Relaxed crystal structures

Sc2Rh (I4/mcm), relaxed in r2SCAN:
{"group": "I4/mcm", "cell": {"a": 6.418, "c": 5.821}, "sites": [["Sc", "8h", 0.1767, 0.6767, 0], ["Rh", "4a", 0, 0, 0.25]]}

Sc2Ir (I4/mcm), relaxed in r2SCAN:
{"group": "I4/mcm", "cell": {"a": 6.421, "c": 5.843}, "sites": [["Sc", "8h", 0.1795, 0.6795, 0], ["Ir", "4a", 0, 0, 0.25]]}

Sc5Ni2 (C2/c), relaxed in r2SCAN:
{"group": "C2/c", "cell": {"a": 15.135, "b": 5.951, "c": 6.28, "beta": 95.84}, "sites": [["Sc", "8f", 0.0947, 0.1185, 0.4226], ["Sc", "8f", 0.2192, 0.5612, 0.31], ["Sc", "4e", 0, 0.5628, 0.25], ["Ni", "8f", 0.1106, 0.2869, 0.0612]]}

Sc3Au (Pnma), relaxed in r2SCAN:
{"group": "Pnma", "cell": {"a": 6.306, "b": 8.879, "c": 6.286}, "sites": [["Sc", "4c", 0.0094, 0.25, 0.9063], ["Sc", "8d", 0.2203, 0.0495, 0.2797], ["Au", "4c", 0.9573, 0.25, 0.486]]}

Sc5Pt2 (C2/c), relaxed in r2SCAN:
{"group": "C2/c", "cell": {"a": 15.208, "b": 6.162, "c": 6.557, "beta": 96.19}, "sites": [["Sc", "8f", 0.0935, 0.1283, 0.4304], ["Sc", "8f", 0.2228, 0.5594, 0.3108], ["Sc", "4e", 0, 0.5584, 0.25], ["Pt", "8f", 0.1107, 0.2814, 0.0633]]}

ScPt2Ga4 (R-3m), relaxed in PBEsol:
{"group": "R-3m", "cell": {"a": 4.331, "c": 21.14}, "sites": [["Sc", "3a", 0, 0, 0], ["Pt", "6c", 0, 0, 0.2536], ["Ga", "6c", 0, 0, 0.133], ["Ga", "6c", 0, 0, 0.3897]]}

ScPt2Ga4 (R-3m), relaxed in r2SCAN:
{"group": "R-3m", "cell": {"a": 4.338, "c": 21.351}, "sites": [["Sc", "3a", 0, 0, 0], ["Pt", "6c", 0, 0, 0.2528], ["Ga", "6c", 0, 0, 0.1332], ["Ga", "6c", 0, 0, 0.3906]]}

ScPt2Al4 (R-3m), relaxed in r2SCAN:
{"group": "R-3m", "cell": {"a": 4.312, "c": 21.268}, "sites": [["Sc", "3a", 0, 0, 0], ["Pt", "6c", 0, 0, 0.2517], ["Al", "6c", 0, 0, 0.133], ["Al", "6c", 0, 0, 0.3957]]}

ScPd2Al4 (R-3m), relaxed in PBEsol:
{"group": "R-3m", "cell": {"a": 4.32, "c": 21.153}, "sites": [["Sc", "3a", 0, 0, 0], ["Pd", "6c", 0, 0, 0.2523], ["Al", "6c", 0, 0, 0.1327], ["Al", "6c", 0, 0, 0.3948]]}

ScAuSn4 (R3m), relaxed in PBEsol:
{"group": "R3m", "cell": {"a": 4.583, "c": 56.419}, "sites": [["Sc", "3a", 0, 0, 0.6994], ["Sc", "3a", 0, 0, 0.0984], ["Au", "3a", 0, 0, 0.351], ["Au", "3a", 0, 0, 0.7494], ["Sn", "3a", 0, 0, 0.0031], ["Sn", "3a", 0, 0, 0.3999], ["Sn", "3a", 0, 0, 0.7982], ["Sn", "3a", 0, 0, 0.1521], ["Sn", "3a", 0, 0, 0.2023], ["Sn", "3a", 0, 0, 0.5524], ["Sn", "3a", 0, 0, 0.6028], ["Sn", "3a", 0, 0, 0.9531]]}

Sc5Ni2Sb (I4/mcm), relaxed in PBEsol:
{"group": "I4/mcm", "cell": {"a": 7.038, "c": 12.421}, "sites": [["Sc", "4c", 0, 0, 0], ["Sc", "16l", 0.1562, 0.6562, 0.1376], ["Ni", "8h", 0.3686, 0.8686, 0], ["Sb", "4a", 0, 0, 0.25]]}

Sc5Pd2Sb (I4/mcm), relaxed in PBEsol:
{"group": "I4/mcm", "cell": {"a": 7.153, "c": 12.772}, "sites": [["Sc", "4c", 0, 0, 0], ["Sc", "16l", 0.1544, 0.6544, 0.1457], ["Pd", "8h", 0.3618, 0.8618, 0], ["Sb", "4a", 0, 0, 0.25]]}

Sc5Pd2Bi (I4/mcm), relaxed in r2SCAN:
{"group": "I4/mcm", "cell": {"a": 7.323, "c": 12.854}, "sites": [["Sc", "4c", 0, 0, 0], ["Sc", "16l", 0.1519, 0.6519, 0.1423], ["Pd", "8h", 0.3607, 0.8607, 0], ["Bi", "4a", 0, 0, 0.25]]}

Sc5Ni2Sb (I4/mcm), no spin, relaxed in r2SCAN:
{"group": "I4/mcm", "cell": {"a": 7.124, "c": 12.485}, "sites": [["Sc", "4c", 0, 0, 0], ["Sc", "16l", 0.1556, 0.6556, 0.1372], ["Ni", "8h", 0.3687, 0.8687, 0], ["Sb", "4a", 0, 0, 0.25]]}

Sc2Ag (I4/mmm), relaxed in r2SCAN:
{"group": "I4/mmm", "cell": {"a": 3.42, "c": 11.069}, "sites": [["Sc", "4e", 0, 0, 0.3468], ["Ag", "2a", 0, 0, 0]]}

Sc3Ag (I4/mcm), relaxed in r2SCAN:
{"group": "I4/mcm", "cell": {"a": 6.169, "c": 9.306}, "sites": [["Sc", "4a", 0, 0, 0.25], ["Sc", "8h", 0.1859, 0.6859, 0], ["Ag", "4b", 0, 0.5, 0.25]]}
